Relaxed point defects in CuKS4 (C2/c)

Each is one defect in a periodic cell, named by the atoms that it adds and removes. Nearby atoms may have rearranged, and its site needn't be the most stable one. Unless it was free, the lattice is the bulk crystal's, which may come from another functional.

Ni in place of one Cu atom (Cu7K8NiS32, charge +1, atomic moments summing to 1.8 μB), loosely relaxed in r2SCAN:
48
Lattice="0 9.9338 0 5.9272 4.9669 -6.539 -7.5423 0 -10.9126" pbc="T T T"
K -1.87 11.184 -15.922
Ni -1.972 4.642 -15.775
S -0.895 7.79 -15.829
S -3.523 6.107 -15.02
S -0.771 13.765 -14.042
Cu -2.388 5.259 -13.214
K -2.442 8.624 -12.985
S -3.383 12.035 -13.012
S -1.347 12.025 -12.981
S 0.926 8.837 -12.482
S -3.912 3.886 -12.04
S -1.466 5.994 -11.141
K 1.883 6.29 -10.507
Cu 1.855 9.601 -10.498
S 2.835 12.806 -10.538
S 0.791 12.767 -10.441
S -6.35 1.019 -10.277
Cu -2.992 4.6 -10.051
S -1.918 7.753 -10.105
S -3.967 7.794 -9.968
K -2.96 11.231 -9.982
S 0.315 10.982 -9.443
S -4.485 6.019 -8.979
S 2.916 8.894 -8.554
S -1.96 3.927 -8.071
S 2.439 7.109 -7.55
K 1.308 3.655 -7.492
Cu 1.379 10.279 -7.498
S 0.395 7.086 -7.448
S -2.425 2.149 -7.068
S -4.473 2.105 -6.954
Cu -3.498 5.303 -6.997
K -3.332 8.614 -7.004
S 4.685 13.923 -6.856
S -0.125 8.854 -6.435
S 2.306 11.043 -5.519
S 4.616 7.876 -5.101
S -2.577 6.069 -5.019
S 1.791 2.876 -4.501
K 0.629 6.292 -4.465
Cu 0.807 9.609 -4.462
S -0.258 2.837 -4.344
S -0.71 1.051 -3.361
S 1.788 8.871 -2.486
S 1.25 7.114 -1.482
K 0.3 3.681 -1.436
Cu 0.328 10.311 -1.38
S -0.789 7.164 -1.344

Ni in place of one Cu atom (Cu7K8NiS32, charge -1, atomic moments summing to 1.7 μB), loosely relaxed in r2SCAN:
48
Lattice="0 9.9338 0 5.9272 4.9669 -6.539 -7.5423 0 -10.9126" pbc="T T T"
K -1.946 11.4 -16.257
Ni -1.942 4.83 -16.082
S -2.972 7.975 -15.867
S -1.006 8.329 -15.711
S -3.348 6.15 -14.91
S -0.803 14.042 -14.099
S -1.253 12.192 -13.227
S -3.298 12.167 -13.087
Cu -2.341 5.44 -12.971
K -2.466 8.785 -12.948
S -6.075 6.898 -12.52
S 0.934 8.871 -12.459
S -3.834 3.939 -11.973
S -1.429 6.162 -11.002
K 1.873 6.285 -10.544
Cu 1.867 9.579 -10.474
S 2.883 12.767 -10.501
S -6.205 1.054 -10.373
S 0.831 12.777 -10.414
K -2.991 11.328 -10.059
Cu -2.92 4.7 -9.987
S -1.971 7.92 -9.973
S -4.024 7.866 -9.926
S 0.329 10.984 -9.423
S -4.488 6.07 -8.954
S 2.859 8.837 -8.521
S -1.949 3.924 -8.022
S 2.366 7.038 -7.574
K 1.421 3.567 -7.465
S 0.312 7.032 -7.468
Cu 1.322 10.213 -7.448
S -2.481 2.126 -7.067
S -4.53 2.158 -6.997
Cu -3.505 5.34 -6.994
K -3.442 8.633 -6.961
S 4.425 13.967 -6.745
S -0.166 8.781 -6.39
S 2.222 10.973 -5.459
S -2.571 6.05 -5.016
K 0.926 6.125 -4.556
S -0.409 2.716 -4.383
S 1.641 2.787 -4.45
Cu 0.748 9.491 -4.391
S -0.818 0.942 -3.371
S 1.741 8.823 -2.426
S -0.454 6.326 -1.886
K 0.338 3.358 -1.391
Cu 0.271 9.985 -1.159

Ni in place of one Cu atom (Cu7K8NiS32, atomic moments summing to 0.9 μB), relaxed in r2SCAN:
48
Lattice="0 9.9338 0 5.9272 4.9669 -6.539 -7.5423 0 -10.9126" pbc="T T T"
S -0.891 7.837 -15.898
K -1.899 11.25 -15.923
Ni -1.933 4.679 -15.763
S -3.528 6.014 -15.07
S -0.794 13.766 -14.084
Cu -2.4 5.243 -13.222
K -2.446 8.584 -13.02
S -3.396 12.016 -13.017
S -1.364 11.999 -12.968
S 0.935 8.832 -12.485
S -3.932 3.862 -12.035
S -1.474 6.003 -11.16
K 1.868 6.298 -10.514
Cu 1.85 9.611 -10.509
S 2.838 12.815 -10.548
S 0.794 12.778 -10.436
S -6.306 1.066 -10.296
Cu -2.991 4.604 -10.064
S -1.924 7.758 -10.097
S -3.974 7.799 -9.968
K -3.007 11.241 -10.021
S 0.314 10.991 -9.442
S -4.489 6.017 -8.988
S 2.898 8.897 -8.559
S -1.956 3.922 -8.086
S 2.43 7.109 -7.561
K 1.374 3.654 -7.48
S 0.387 7.086 -7.466
Cu 1.368 10.284 -7.491
S -2.418 2.139 -7.081
S -4.467 2.099 -6.962
Cu -3.495 5.299 -7.009
K -3.401 8.607 -7.018
S 4.712 13.906 -6.837
S -0.143 8.853 -6.442
S 2.29 11.046 -5.51
S 4.605 7.88 -5.083
S -2.577 6.076 -5.031
S 1.778 2.882 -4.491
K 0.68 6.3 -4.457
Cu 0.791 9.606 -4.461
S -0.269 2.84 -4.372
S -0.723 1.056 -3.363
S 1.801 8.869 -2.496
S 1.243 7.101 -1.515
K 0.305 3.66 -1.435
S -0.808 7.163 -1.364
Cu 0.326 10.294 -1.392

Ni in place of one Cu atom (Cu7K8NiS32, charge +2, atomic moments summing to 1 μB), relaxed in r2SCAN:
48
Lattice="0 9.9338 0 5.9272 4.9669 -6.539 -7.5423 0 -10.9126" pbc="T T T"
K -1.844 11.158 -15.951
Ni -2.004 4.629 -15.806
S -0.929 7.781 -15.85
S -3.542 6.087 -15.002
S -0.763 13.782 -14.087
Cu -2.351 5.282 -13.211
K -2.472 8.645 -12.974
S -3.349 12.038 -13.038
S -1.311 12.058 -13.008
S 0.923 8.899 -12.409
S -3.881 3.876 -12.053
S -1.47 5.98 -11.136
K 1.906 6.258 -10.489
S 0.779 12.794 -10.475
S 2.818 12.811 -10.498
Cu 1.828 9.631 -10.382
S -6.376 1.013 -10.298
Cu -2.987 4.584 -10.063
S -1.925 7.731 -10.094
K -3.044 11.228 -10
S -3.972 7.758 -9.919
S 0.257 11.029 -9.467
S -4.477 5.987 -8.949
S 2.971 8.86 -8.548
S -2.002 3.932 -8.057
Cu 1.387 10.258 -7.629
K 1.271 3.685 -7.503
S 0.418 7.076 -7.516
S 2.457 7.1 -7.527
S -2.468 2.169 -7.064
K -3.351 8.64 -6.98
S -4.521 2.171 -6.874
Cu -3.506 5.334 -6.941
S 4.665 13.922 -6.88
S -0.123 8.837 -6.515
S 2.297 10.992 -5.604
S 4.577 7.861 -5.064
S -2.58 6.081 -4.966
S 1.816 2.812 -4.576
K 0.638 6.272 -4.494
Cu 0.808 9.571 -4.545
S -0.233 2.802 -4.38
S -0.696 1.032 -3.403
S 1.771 8.913 -2.534
S 1.271 7.158 -1.538
K 0.374 3.673 -1.446
S -0.769 7.17 -1.36
Cu 0.298 10.329 -1.385
